Relaxed structures from a DFT study of the reaction Si-CH3 + HF → Si-F + CH4 of one molecule with one Si-CH3 bond in organosilicate glass (SiCOH) with two methyl groups to three Si (modelled as Si27C18O45H54)

They can include metastable forms, forms that only their symmetry keeps from distorting, and reference structures, such as a clean host or a free molecule. Many lattices were held, and may come from another functional. Learned potentials proposed many of the starting structures, and made any amorphous part.

A cell of the film with the gas or its products, at a minimum along the reaction's path (18 C, 1 F, 55 H, 45 O and 27 Si atoms), relaxed in r2SCAN+rVV10:
146
Lattice="12.1381 -0.1756 0.0355 -0.1779 12.2876 0.3125 0.0369 0.3095 12.2571" pbc="T T T"
H 10.75 5.122 0.345
H 9.149 3.118 0.441
H 3.848 9.614 0.616
C 4.3 10.613 0.565
C 9.681 2.188 0.65
H 8.942 1.386 0.761
O 1.79 11.837 0.789
Si 10.57 9.257 1.003
H 5.316 10.553 0.961
O 4.02 1.047 1.108
O 7.024 4.531 1.068
O 4.626 6.847 1.213
Si 5.412 1.824 1.289
H 11.961 4.283 1.317
C 11.297 5.15 1.293
H 8.488 10.516 1.304
O 11.578 10.516 1.278
Si 0.088 6.889 1.449
H 8.2 8.769 1.385
Si 3.247 11.816 1.475
H 10.187 2.316 1.613
O 11.182 7.94 1.714
C 8.894 9.567 1.669
O 6.563 0.777 1.777
H 10.573 5.037 2.106
O 5.332 3.021 2.388
Si 6.467 4.199 2.585
O 1.063 6.77 2.742
Si 4.932 6.832 2.791
H 8.906 9.613 2.762
O 3.105 11.474 3.058
O 8.62 0.043 3.232
O 5.745 5.507 3.207
O 5.84 8.126 3.159
O 6.381 10.699 3.191
H 8.338 2.795 3.27
O 2.134 9.081 3.423
Si 6.828 12.243 3.406
H 11.531 12.181 3.487
O 3.555 6.86 3.627
F 10.905 3.014 3.745
C 7.821 3.663 3.689
H 8.562 4.457 3.821
Si 2.073 7.492 3.759
H 11.077 10.511 3.817
H 1.358 1.052 3.972
Si 5.87 9.444 4.082
Si 2.929 10.296 4.14
H 1.153 2.804 4.153
C 11.113 11.515 4.246
H 10.416 2.364 4.253
O 6.322 0.544 4.436
H 2.736 2.052 4.43
H 10.882 5.758 4.396
C 1.655 1.921 4.561
H 10.787 7.518 4.587
O 4.384 9.759 4.632
H 7.433 3.386 4.674
Si 9.463 12.069 4.796
C 10.882 6.571 5.13
H 11.8 11.478 5.099
O 9.75 1.24 5.258
O 1.565 7.301 5.272
O 6.863 9.245 5.34
O 2.153 10.814 5.453
H 9.997 6.457 5.765
O 8.82 10.964 5.789
Si 5.856 0.344 5.993
H 10.206 4.128 6.147
Si 0.288 6.714 6.096
O 4.097 12.326 6.323
Si 1.298 1.753 6.357
H 5.72 2.735 6.483
O 0.665 5.189 6.523
Si 7.553 10.209 6.473
Si 10.259 1.77 6.746
O 11.857 1.588 6.786
H 3.787 5.494 6.799
Si 2.759 11.533 6.802
O 6.471 11.342 6.928
O 1.866 0.357 6.977
C 6.183 1.867 6.965
C 9.804 3.532 6.97
H 8.724 3.695 7.027
H 7.253 2.052 7.085
O 2.03 2.988 7.123
O 0.126 7.642 7.418
H 8.878 8.47 7.479
Si 1.69 4.502 7.591
O 9.526 0.82 7.833
C 3.255 5.462 7.756
H 3.797 9.541 7.755
H 10.26 3.898 7.897
C 8.111 9.155 7.858
H 5.742 1.77 7.963
H 3.054 6.493 8.066
C 3.11 10.31 8.123
H 7.285 8.557 8.253
H 3.918 5.01 8.502
H 2.193 9.819 8.459
H 8.555 9.732 8.673
O 0.862 4.426 8.99
H 9.667 6.854 9.019
Si 11.994 7.659 9.034
H 3.569 10.793 8.992
O 11.733 9.254 9.269
Si 9.489 0.359 9.389
H 7.041 4.257 9.553
H 10.785 5.59 9.572
C 10.56 6.661 9.622
H 7.024 11.744 9.59
O 1.217 7.431 9.791
O 10.122 11.243 9.809
H 7.219 1.079 9.993
H 2.08 1.751 10.066
H 6.18 7.808 10.069
H 3.348 2.978 10.229
O 10.229 1.5 10.27
C 7.574 12.411 10.262
H 8.103 5.361 10.437
Si 11.224 10.245 10.425
Si 1.133 3.968 10.526
C 7.591 4.395 10.492
C 2.39 2.635 10.635
H 8.35 3.61 10.552
H 10.32 6.919 10.659
O 0.31 11.287 11.032
C 6.116 7.979 11.148
O 11.831 3.358 11.176
Si 1.815 6.886 11.184
O 3.383 7.263 11.196
O 1.635 5.288 11.338
H 5.895 9.04 11.306
H 7.55 11.978 11.27
Si 10.945 2.074 11.615
O 5.142 5.331 11.59
H 7.1 7.769 11.581
O 10.549 9.374 11.63
H 2.561 2.339 11.673
H 4.388 11.204 11.764
Si 6.409 4.347 11.897
Si 4.809 6.907 11.871
O 5.879 2.81 12.129
O 11.958 0.951 12.204
O 1.043 7.598 12.416
Si 0.332 11.968 12.517

A cell of the film with the gas or its products, at a minimum along the reaction's path (18 C, 1 F, 55 H, 45 O and 27 Si atoms), relaxed in r2SCAN+rVV10:
146
Lattice="12.1381 -0.1756 0.0355 -0.1779 12.2876 0.3125 0.0369 0.3095 12.2571" pbc="T T T"
H 3.846 9.945 0.288
C 4.302 10.941 0.343
H 9.208 3.302 0.405
H 10.928 4.962 0.438
C 9.654 2.324 0.597
H 8.845 1.591 0.692
O 1.742 12.024 0.712
H 5.305 10.84 0.767
O 3.881 1.314 1.041
O 7.022 4.684 0.971
Si 10.592 9.29 1.009
O 4.49 6.935 1.15
Si 5.315 2.023 1.195
O 11.711 10.45 1.287
Si 3.218 12.038 1.346
H 0.06 4.452 1.413
C 11.458 5.08 1.387
Si 0.114 6.903 1.456
H 8.206 9 1.53
H 8.663 10.71 1.479
O 6.389 0.886 1.635
H 10.163 2.375 1.565
O 11.113 7.878 1.604
C 8.995 9.714 1.789
H 10.73 4.944 2.193
O 5.337 3.197 2.319
Si 6.473 4.375 2.493
Si 4.878 6.976 2.71
O 1.058 6.952 2.772
H 9.091 9.722 2.88
O 3.182 11.587 2.903
Si 6.831 0.131 2.985
O 5.804 8.283 2.979
O 5.732 5.673 3.115
O 6.44 10.83 3.066
O 8.401 0.461 3.198
H 8.381 3.015 3.26
O 2.141 9.256 3.468
C 7.857 3.912 3.599
H 8.578 4.736 3.647
O 3.551 7.03 3.629
Si 2.069 7.668 3.791
F 10.666 12.055 3.763
Si 5.909 9.57 3.938
H 0.794 0.898 4.091
Si 3.006 10.488 4.061
H 2.312 1.802 4.198
H 0.773 2.673 4.157
Si 9.53 0.066 4.282
O 5.988 0.613 4.277
H 10.879 5.941 4.274
C 1.27 1.773 4.538
O 4.455 9.928 4.541
H 7.491 3.733 4.614
H 10.746 7.675 4.599
H 11.69 10.227 5.038
C 10.858 6.692 5.069
O 6.921 9.307 5.169
O 9.794 1.311 5.258
O 1.538 7.452 5.298
O 8.908 11.018 5.374
O 2.319 11.127 5.358
H 9.972 6.509 5.686
Si 5.895 0.458 5.911
H 10.227 4.174 6.141
Si 0.25 6.791 6.057
C 11.646 10.155 6.126
Si 7.691 10.315 6.206
O 4.384 0.133 6.334
H 7.376 2.352 6.347
Si 1.191 1.746 6.377
O 0.636 5.245 6.393
H 10.791 9.556 6.429
H 5.665 2.809 6.476
H 0.418 9.87 6.459
H 11.55 11.154 6.559
C 6.399 2.029 6.708
H 3.743 5.553 6.742
O 6.669 11.495 6.671
Si 10.215 1.815 6.759
Si 2.799 11.634 6.838
O 1.883 0.427 7.029
O 11.8 1.584 6.964
O 1.974 3.046 6.97
C 9.816 3.595 6.973
H 8.745 3.799 7.046
H 8.83 8.445 7.248
O 0.025 7.594 7.444
Si 1.634 4.545 7.48
C 8.297 9.326 7.619
C 3.192 5.507 7.688
H 3.731 9.535 7.668
O 9.392 0.877 7.802
H 6.456 1.92 7.795
H 10.299 3.953 7.889
H 2.977 6.533 8.004
C 2.979 10.248 8.026
H 7.453 8.98 8.225
H 2.038 9.709 8.161
H 8.978 9.893 8.258
H 3.845 5.055 8.444
O 0.79 4.452 8.876
Si 11.9 7.67 9.05
H 3.294 10.613 9.009
H 9.561 6.928 9.11
O 11.648 9.268 9.267
Si 9.416 0.401 9.355
H 7.034 4.343 9.467
H 10.659 5.625 9.608
H 7 11.681 9.561
C 10.467 6.7 9.681
O 1.134 7.457 9.781
O 10.132 11.334 9.753
H 2.022 1.753 9.878
H 3.31 2.966 9.954
H 7.123 0.971 10.062
H 6.169 8.036 10.082
O 10.104 1.584 10.228
H 8.107 5.454 10.325
C 7.529 12.339 10.259
C 2.377 2.636 10.424
Si 1.119 3.97 10.399
C 7.585 4.496 10.402
Si 11.182 10.304 10.406
H 8.335 3.703 10.48
H 10.27 6.953 10.729
O 0.3 11.307 11.004
O 11.855 3.324 11.111
Si 1.793 6.888 11.131
O 3.342 7.333 11.086
O 1.646 5.279 11.222
C 6.054 8.185 11.162
H 7.557 11.842 11.236
H 5.803 9.236 11.334
H 2.61 2.343 11.45
O 5.159 5.501 11.485
Si 10.882 2.106 11.559
H 7.024 7.988 11.632
O 10.469 9.494 11.632
H 4.43 11.63 11.575
Si 6.401 4.499 11.801
Si 4.759 7.049 11.807
O 5.813 2.986 12.039
O 11.768 0.892 12.166
O 1.068 7.554 12.412
Si 0.299 11.992 12.49

A cell of the film after the reaction, with the volatile product taken out (17 C, 1 F, 51 H, 45 O and 27 Si atoms), relaxed in r2SCAN+rVV10:
141
Lattice="12.1381 -0.1756 0.0355 -0.1779 12.2876 0.3125 0.0369 0.3095 12.2571" pbc="T T T"
H 10.812 5.12 0.322
H 9.214 3.29 0.481
H 3.859 9.774 0.502
C 4.31 10.774 0.465
C 9.715 2.337 0.663
O 1.79 11.969 0.739
H 8.949 1.563 0.783
H 5.326 10.708 0.863
O 4.002 1.2 1.033
O 7.064 4.64 0.994
Si 10.592 9.35 0.989
O 4.586 6.922 1.14
Si 5.412 1.948 1.206
H 12.053 4.34 1.3
C 11.364 5.188 1.264
O 11.627 10.581 1.276
Si 0.122 6.955 1.375
H 8.52 10.598 1.369
Si 3.255 11.956 1.4
H 8.242 8.852 1.47
H 10.248 2.419 1.615
O 11.195 7.985 1.613
O 6.534 0.867 1.682
C 8.944 9.653 1.721
H 10.642 5.083 2.08
O 5.369 3.138 2.313
Si 6.503 4.315 2.509
O 1.091 6.872 2.672
Si 4.926 6.929 2.712
H 9.009 9.705 2.813
Si 6.96 0.071 3.017
O 5.823 8.239 3.047
O 3.155 11.589 2.98
O 5.772 5.622 3.123
O 6.388 10.802 3.131
O 8.569 0.207 3.171
H 8.426 2.957 3.225
O 2.17 9.189 3.33
C 7.861 3.803 3.627
O 3.566 6.952 3.58
Si 2.09 7.607 3.692
H 8.557 4.634 3.79
H 0.751 0.981 3.978
Si 5.869 9.535 4
H 2.253 1.913 4.093
H 0.7 2.756 4.064
Si 2.946 10.411 4.057
F 10.79 11.789 4.093
H 10.865 6.1 4.237
O 6.249 0.666 4.34
C 1.213 1.86 4.434
H 7.462 3.504 4.601
H 10.725 7.817 4.641
O 4.393 9.863 4.568
Si 9.397 12.205 4.718
C 10.852 6.815 5.066
O 1.557 7.442 5.2
O 6.865 9.297 5.249
O 9.741 1.258 5.271
O 2.155 10.933 5.356
O 8.878 10.963 5.6
H 9.977 6.597 5.688
Si 5.859 0.431 5.916
H 10.247 4.186 6.045
Si 0.262 6.892 6.022
Si 1.156 1.807 6.272
Si 7.598 10.272 6.343
O 4.114 12.374 6.315
O 0.579 5.347 6.429
H 5.632 2.794 6.476
Si 10.191 1.848 6.732
H 3.712 5.59 6.658
Si 2.73 11.626 6.729
H 8.687 3.823 6.808
O 6.556 11.449 6.78
O 1.855 0.473 6.883
O 11.78 1.641 6.904
C 6.182 1.946 6.899
H 7.244 2.192 6.946
O 1.939 3.107 6.864
C 9.763 3.63 6.852
Si 1.617 4.589 7.437
O 0.116 7.81 7.352
H 8.913 8.542 7.374
C 3.191 5.53 7.619
C 8.168 9.253 7.748
H 3.734 9.639 7.735
H 10.148 4.025 7.799
O 9.399 0.974 7.851
H 5.827 1.799 7.925
H 3.001 6.55 7.967
C 3.002 10.389 8.054
H 7.341 8.685 8.183
H 3.86 5.047 8.341
H 2.071 9.874 8.303
H 8.64 9.851 8.53
O 0.816 4.448 8.849
H 9.662 6.971 8.967
Si 11.989 7.779 8.975
H 3.372 10.866 8.968
O 11.726 9.362 9.259
Si 9.425 0.445 9.384
H 7.12 4.324 9.487
H 10.787 5.695 9.475
C 10.563 6.763 9.553
H 6.993 11.763 9.566
O 1.22 7.518 9.701
O 10.122 11.363 9.741
H 2.031 1.783 9.929
H 6.229 7.942 10.044
H 7.145 1.041 10.091
H 3.315 3.001 10.052
O 10.132 1.578 10.303
C 7.532 12.398 10.277
Si 1.114 4.012 10.387
C 7.65 4.488 10.432
H 8.154 5.457 10.366
Si 11.205 10.368 10.398
C 2.362 2.671 10.482
H 8.415 3.712 10.523
H 10.336 6.997 10.599
O 0.293 11.403 11.008
O 11.826 3.416 11.082
Si 1.827 6.938 11.075
O 3.393 7.32 11.092
C 6.119 8.108 11.121
O 1.642 5.337 11.18
H 7.546 11.887 11.248
H 5.878 9.164 11.276
H 2.554 2.382 11.519
O 5.188 5.44 11.507
Si 10.927 2.167 11.593
H 7.09 7.911 11.59
O 10.51 9.523 11.61
H 4.402 11.382 11.669
Si 6.45 4.455 11.82
Si 4.813 7.003 11.798
O 5.901 2.925 12.05
O 11.92 1.036 12.192
O 1.067 7.625 12.328
Si 0.325 12.066 12.503

A cell of the film after the reaction, with the volatile product taken out (17 C, 1 F, 51 H, 45 O and 27 Si atoms), relaxed in r2SCAN+rVV10:
141
Lattice="12.1381 -0.1756 0.0355 -0.1779 12.2876 0.3125 0.0369 0.3095 12.2571" pbc="T T T"
H 10.809 5.165 0.313
H 9.227 3.299 0.48
H 3.883 9.765 0.522
C 4.333 10.764 0.482
C 9.728 2.345 0.66
O 1.812 11.956 0.706
H 8.962 1.57 0.769
H 5.345 10.704 0.89
O 4.012 1.192 1.043
O 7.058 4.647 1.01
Si 10.61 9.364 1.012
Si 5.419 1.944 1.219
O 4.55 6.882 1.175
H 12.037 4.356 1.283
C 11.359 5.213 1.257
O 11.634 10.608 1.281
Si 0.139 6.964 1.392
H 8.533 10.598 1.405
Si 3.263 11.948 1.398
H 8.265 8.851 1.502
H 10.254 2.421 1.617
O 11.233 8.01 1.64
O 6.543 0.865 1.695
C 8.964 9.655 1.753
H 10.634 5.105 2.071
O 5.371 3.133 2.328
Si 6.504 4.311 2.526
O 1.099 6.85 2.696
Si 4.915 6.912 2.742
H 9.033 9.704 2.845
Si 6.964 0.059 3.026
O 3.132 11.585 2.976
O 5.808 8.232 3.052
O 6.387 10.792 3.129
O 8.573 0.187 3.189
H 8.431 2.95 3.221
O 5.774 5.614 3.154
O 2.171 9.175 3.328
C 7.867 3.791 3.635
O 3.566 6.94 3.627
Si 2.089 7.599 3.715
H 8.562 4.621 3.804
H 0.692 1.025 3.974
Si 5.858 9.531 4.002
H 2.223 1.909 4.078
H 0.697 2.801 4.066
Si 2.933 10.407 4.054
F 10.78 11.751 4.142
H 10.863 6.133 4.244
O 6.251 0.648 4.351
C 1.185 1.888 4.429
H 7.471 3.481 4.606
O 4.384 9.871 4.566
H 10.714 7.84 4.684
Si 9.386 12.19 4.749
C 10.844 6.83 5.088
O 1.546 7.461 5.222
O 9.737 1.252 5.285
O 6.85 9.293 5.255
O 2.136 10.926 5.351
O 8.848 10.966 5.644
H 9.969 6.596 5.703
Si 5.837 0.421 5.922
O 4.265 0.095 5.986
H 10.209 4.189 6.031
Si 0.254 6.9 6.043
Si 1.142 1.828 6.267
O 0.58 5.354 6.438
Si 7.563 10.262 6.366
H 5.645 2.793 6.456
H 3.717 5.607 6.643
Si 10.18 1.86 6.741
Si 2.705 11.633 6.719
C 9.734 3.638 6.848
H 8.657 3.821 6.808
O 6.512 11.431 6.801
O 1.828 0.481 6.864
O 11.772 1.677 6.912
C 6.165 1.938 6.902
O 1.944 3.116 6.862
H 7.231 2.16 6.975
Si 1.629 4.598 7.437
O 0.109 7.808 7.378
H 8.885 8.542 7.415
C 3.206 5.535 7.609
H 3.657 9.618 7.727
H 10.122 4.048 7.788
C 8.112 9.232 7.772
O 9.4 0.983 7.866
H 5.78 1.809 7.92
H 3.024 6.552 7.973
C 2.976 10.41 8.057
H 7.281 8.64 8.165
H 3.883 5.041 8.317
H 2.033 9.948 8.359
H 8.542 9.825 8.582
O 0.839 4.463 8.857
H 3.409 10.889 8.942
H 9.672 6.958 9.011
Si 11.99 7.786 9.001
O 11.706 9.368 9.274
Si 9.425 0.462 9.402
H 7.103 4.321 9.502
H 10.809 5.692 9.519
C 10.578 6.76 9.593
H 6.963 11.845 9.616
O 1.23 7.549 9.724
O 10.077 11.351 9.762
H 2.047 1.799 9.945
C 7.706 0.186 10.001
H 7.169 1.133 10.12
H 3.333 3.014 10.059
H 6.286 7.971 10.14
O 10.178 1.578 10.306
Si 1.135 4.031 10.396
C 7.642 4.495 10.441
H 8.133 5.47 10.365
Si 11.182 10.374 10.411
C 2.382 2.688 10.494
H 8.417 3.728 10.527
H 10.354 6.998 10.639
O 0.265 11.429 11.003
O 11.845 3.438 11.089
Si 1.846 6.959 11.091
O 3.415 7.34 11.1
O 1.661 5.357 11.186
C 6.153 8.103 11.218
H 7.534 11.975 11.29
H 5.927 9.156 11.406
H 2.576 2.401 11.531
O 5.184 5.438 11.517
Si 10.953 2.183 11.599
O 10.515 9.525 11.635
H 7.109 7.872 11.703
H 4.432 11.365 11.684
Si 6.449 4.458 11.835
Si 4.816 6.998 11.833
O 5.908 2.925 12.065
O 11.956 1.067 12.212
O 1.096 7.637 12.354
Si 0.334 12.083 12.499

A cell of the film after the gas was taken out (18 C, 54 H, 45 O and 27 Si atoms), relaxed in r2SCAN+rVV10:
144
Lattice="12.1381 -0.1756 0.0355 -0.1779 12.2876 0.3125 0.0369 0.3095 12.2571" pbc="T T T"
H 10.8 5.089 0.329
C 4.383 10.598 0.528
H 9.24 3.126 0.61
H 3.923 9.602 0.564
O 1.871 11.812 0.705
C 9.79 2.2 0.793
H 9.063 1.396 0.949
H 5.389 10.528 0.949
Si 10.619 9.274 0.995
O 4.084 1.033 1.071
O 7.08 4.527 1.078
O 4.636 6.799 1.212
Si 5.487 1.79 1.276
H 11.993 4.279 1.341
C 11.325 5.141 1.287
O 11.669 10.498 1.268
H 8.558 10.563 1.329
Si 0.116 6.884 1.448
H 8.25 8.82 1.352
Si 3.314 11.799 1.421
H 10.345 2.325 1.728
O 11.204 7.931 1.682
C 8.949 9.6 1.67
O 6.614 0.724 1.77
H 10.577 5.051 2.082
O 5.406 2.983 2.381
Si 6.519 4.179 2.589
O 1.051 6.747 2.767
Si 4.941 6.791 2.79
H 8.947 9.613 2.764
O 3.14 11.452 2.999
O 5.762 5.47 3.208
O 5.836 8.092 3.157
O 6.398 10.659 3.211
O 8.635 -0.007 3.275
H 8.451 2.833 3.302
O 2.155 9.058 3.372
Si 6.851 12.202 3.419
H 11.485 11.959 3.475
O 3.557 6.818 3.618
C 7.884 3.679 3.703
Si 2.088 7.48 3.752
H 0.955 1.235 3.92
H 8.576 4.514 3.857
H 10.988 10.348 3.971
Si 5.863 9.406 4.089
Si 2.933 10.286 4.088
H 0.94 2.989 4.205
H 2.462 2.091 4.258
C 11.077 11.385 4.311
O 6.311 0.529 4.42
H 10.883 5.935 4.353
C 1.396 2.039 4.51
O 4.371 9.74 4.616
H 7.495 3.38 4.68
H 10.791 7.667 4.693
Si 9.453 12.02 4.865
H 11.803 11.391 5.13
C 10.893 6.679 5.155
O 9.728 1.153 5.339
O 1.591 7.33 5.273
O 6.824 9.185 5.366
O 2.131 10.827 5.374
H 10.016 6.51 5.789
O 8.774 10.9 5.832
Si 5.821 0.334 5.969
H 10.149 4.131 6.004
Si 0.31 6.76 6.103
Si 1.206 1.811 6.329
O 4.053 12.359 6.268
H 5.736 2.723 6.481
O 0.653 5.219 6.505
Si 7.49 10.169 6.498
Si 2.705 11.568 6.722
Si 10.203 1.812 6.752
H 3.776 5.525 6.789
O 1.795 0.39 6.858
O 11.808 1.68 6.88
C 9.728 3.584 6.852
H 8.646 3.743 6.862
O 6.395 11.309 6.907
C 6.166 1.838 6.964
H 7.237 1.991 7.114
O 2.027 3.014 7.062
O 0.177 7.674 7.434
Si 1.682 4.517 7.564
H 8.78 8.447 7.58
C 3.242 5.482 7.745
H 3.726 9.591 7.721
H 10.152 4.015 7.766
O 9.483 0.966 7.939
H 5.698 1.739 7.95
C 7.995 9.133 7.918
H 3.037 6.509 8.066
C 3.024 10.359 8.063
H 7.153 8.537 8.279
H 2.098 9.865 8.37
H 3.906 5.024 8.487
H 8.399 9.72 8.747
H 3.451 10.847 8.945
O 0.851 4.418 8.962
H 9.695 6.879 9.017
Si 12.021 7.689 9.046
O 11.751 9.283 9.267
Si 9.454 0.372 9.442
H 6.981 11.795 9.54
H 7.156 4.151 9.576
H 10.814 5.614 9.566
C 10.587 6.684 9.622
O 1.238 7.46 9.813
O 10.101 11.255 9.762
H 2.089 1.743 10.033
H 7.192 1.026 10.144
H 6.264 7.714 10.095
H 3.346 2.985 10.177
C 7.538 12.366 10.289
O 10.177 1.429 10.435
H 8.093 5.406 10.397
Si 11.218 10.287 10.401
Si 1.126 3.953 10.496
C 7.672 4.402 10.511
C 2.396 2.632 10.596
H 8.499 3.697 10.631
H 10.341 6.936 10.659
O 0.293 11.354 10.995
O 11.83 3.332 11.156
Si 1.843 6.869 11.183
O 3.42 7.203 11.18
C 6.161 7.921 11.165
H 7.514 11.808 11.233
O 1.618 5.275 11.313
H 5.937 8.985 11.284
H 2.585 2.338 11.632
O 5.187 5.281 11.598
H 7.13 7.724 11.638
O 10.567 9.415 11.62
Si 10.979 2.06 11.694
H 4.499 11.197 11.731
Si 6.478 4.329 11.904
Si 4.84 6.856 11.873
O 5.981 2.781 12.128
O 12.036 0.971 12.273
O 1.107 7.576 12.44
Si 0.388 11.976 12.502

A cell of the film with the gas or its products, at a minimum along the reaction's path (18 C, 1 F, 55 H, 45 O and 27 Si atoms), relaxed in r2SCAN+rVV10:
146
Lattice="12.0142 -0.9735 0.2358 -0.9962 12.2226 0.3549 0.2379 0.334 12.0871" pbc="T T T"
H 6.207 2.869 0.393
O 0.573 6.132 0.391
H 3.662 1.736 0.638
Si 2.056 5.518 0.579
H 1.485 9.242 0.683
H 7.891 2.557 0.846
O 4.258 8.751 0.943
H 10.078 9.701 1.445
Si 11.251 5.482 1.487
H 9.272 11.265 1.625
O 7.986 6 1.816
H -0.347 8.769 2.019
O 2.353 5.3 2.149
C 9.812 10.484 2.163
O 10.768 4.133 2.264
H 11.419 1.065 2.357
H 9.696 1.393 2.526
O 5.821 7.316 2.489
C -0.506 7.793 2.486
Si 4.699 8.477 2.457
H 10.734 10.93 2.546
Si 7.334 6.981 2.91
C 10.658 1.44 3.047
O 8.183 8.342 3.049
H 1.673 9.783 2.994
H 0.351 7.575 3.132
O 5.268 9.856 3.08
H 3.356 2.705 3.433
H 7.379 3.698 3.379
H 10.63 6.888 3.372
O 3.453 7.974 3.357
H 0.672 11.175 3.442
Si 8.798 9.769 3.521
Si 11.028 3.169 3.554
H 7.639 1.971 3.694
Si 2.092 4.815 3.677
O 0.561 4.295 3.804
C 1.51 10.549 3.756
H 2.408 11.176 3.786
H 5.804 0.295 3.901
H 10.608 0.766 3.908
H 4.342 4.046 4.039
O 7.568 10.748 3.97
H 1.046 1.975 4.09
C 3.361 3.561 4.114
C 7.39 2.931 4.159
O 7.336 6.167 4.296
Si 6.033 10.404 4.411
H 0.566 0.313 4.472
H 6.38 2.846 4.572
C 6.134 -0.357 4.715
O 2.26 6.088 4.686
H 2.212 0.861 4.83
C 1.163 1.167 4.811
O 10.079 3.618 4.792
O 9.722 9.509 4.835
Si 3.122 7.435 4.853
H 3.238 3.2 5.139
H 6.747 0.235 5.399
Si 1.206 9.748 5.389
Si 8.622 3.34 5.468
O -0.259 9.046 5.463
O 6.102 9.204 5.518
O 2.293 8.57 5.636
H 4.249 11.531 5.619
O 9.373 7.022 5.738
O 4.478 7.153 5.7
Si 7.976 6.214 5.781
Si 10.192 8.402 5.91
O 8.213 4.706 6.276
Si 0.561 1.636 6.48
Si 5.653 7.976 6.466
O 10.99 0.965 6.646
O 8.67 2.14 6.553
O 1.333 10.828 6.594
H 7.79 11.194 6.558
O 6.912 6.981 6.728
H 4.952 4.872 6.773
O 1.35 2.928 7.079
H 5.859 3.412 7.188
Si 9.521 1.001 7.345
H 1.216 6.09 7.349
O 9.965 9.01 7.387
O 0.796 0.379 7.502
H 4.119 3.496 7.51
C 5.049 4.074 7.513
H 2.881 5.559 7.551
C 7.725 11.577 7.58
O 5.193 8.494 7.922
H 6.674 11.587 7.886
C 1.898 5.568 8.028
Si 0.843 11.378 8.044
H 3.838 0.456 8.114
H 8.263 10.866 8.214
H 11.163 6.315 8.296
Si 1.261 3.894 8.396
O 0.01 10.166 8.808
O 9.655 1.402 8.914
H 1.969 6.174 8.937
F 1.951 8.471 8.885
Si 10.485 8.595 8.878
H 1.165 9.015 8.925
H 9.547 6.338 9.006
C 2.319 11.879 9.007
O 11.723 3.042 9.09
C 10.55 6.773 9.081
H 3.011 11.041 9.139
Si 5.465 4.687 9.208
O 5.384 6.301 9.371
Si 5.55 7.9 9.399
O 6.961 4.152 9.543
H 3.028 0.053 9.628
O 2.101 3.15 9.589
O 7.076 8.304 9.764
Si 10.451 2.438 9.889
O 9.508 9.347 9.927
H 10.97 6.469 10.046
O 9.463 3.674 10.243
O 4.475 4.06 10.338
O 4.552 8.594 10.462
H 7.187 11.327 10.554
Si 8.122 9.073 10.745
Si 7.992 4.071 10.787
Si 3.087 3.412 10.854
H 11.603 0.703 11.197
H 4.084 1.182 11.211
H 1.269 8.901 11.196
H 2.199 10.408 11.289
C 10.983 1.577 11.426
O 8.073 5.582 11.382
C 7.433 10.651 11.379
H 7.334 1.877 11.711
C 2.057 9.423 11.738
C 3.417 1.846 11.768
Si 3.628 8.469 11.786
O 2.368 4.451 11.882
H 10.114 1.241 12.003
H 2.49 1.303 11.981
O 8.51 8.094 11.991
H 6.525 10.469 11.963
H 8.161 11.159 12.017
H 11.564 2.259 12.058
C 7.423 2.9 12.094
O 3.375 6.885 12.065
Si 8.804 6.564 12.408
O 10.388 6.256 12.463
